Relaxed structures from a DFT study of the recoil ejection of H from the surface of initially bare W(110), then modified (added H: 4.7 per nm²)

They can include metastable forms, forms that only their symmetry keeps from distorting, and reference structures, such as a clean host or a free molecule. Many lattices were held, and may come from another functional. Learned potentials proposed many of the starting structures, and made any amorphous part.

A slab (4 H and 60 W atoms), relaxed in r2SCAN with the first 24 atoms held:
64
Lattice="10.4849 0 0 -3.8127 8.0879 0 0 0 24" pbc="T T F"
W 1.43 0.674 2
W 6.672 0.674 2
W -0.953 2.022 2
W 4.289 2.022 2
W 1.906 3.37 2
W 7.149 3.37 2
W -0.477 4.718 2
W 4.766 4.718 2
W -2.86 6.066 2
W 2.383 6.066 2
W 0 7.414 2
W 5.242 7.414 2
W 0 0 4.235
W 5.242 0 4.235
W 2.86 1.348 4.235
W 8.102 1.348 4.235
W 0.477 2.696 4.235
W 5.719 2.696 4.235
W -1.906 4.044 4.235
W 3.336 4.044 4.235
W 0.953 5.392 4.235
W 6.196 5.392 4.235
W -1.43 6.74 4.235
W 3.813 6.74 4.235
W 1.43 0.672 6.471
W 6.675 0.674 6.469
W -0.951 2.022 6.469
W 4.29 2.022 6.463
W 1.91 3.368 6.469
W 7.15 3.37 6.468
W -0.477 4.716 6.465
W 4.768 4.72 6.466
W -2.857 6.064 6.47
W 2.382 6.064 6.466
W 0 7.415 6.467
W 5.242 7.413 6.469
W 5.246 0 8.699
W 2.863 1.337 8.707
W 8.113 1.339 8.702
W 0.479 2.699 8.703
W 5.711 2.695 8.704
W 3.344 4.035 8.696
W 8.58 4.036 8.703
W 0.947 5.39 8.703
W 6.194 5.392 8.706
W -1.419 6.728 8.699
W 3.814 6.728 8.704
W 6.667 8.086 8.709
W 1.453 0.633 10.842
W 7.157 3.337 10.835
W 2.409 6.049 10.833
W 6.697 0.658 10.86
W 4.278 2.04 10.857
W 9.528 1.998 10.89
W 1.939 3.368 10.856
W -0.48 4.718 10.868
W 4.779 4.702 10.879
W -2.812 6.019 10.858
W 0 7.384 10.873
W 5.236 7.422 10.897
H 4.931 0.581 11.925
H 0.195 3.285 11.938
H 5.91 5.972 11.945
H 10.154 0.595 12.002
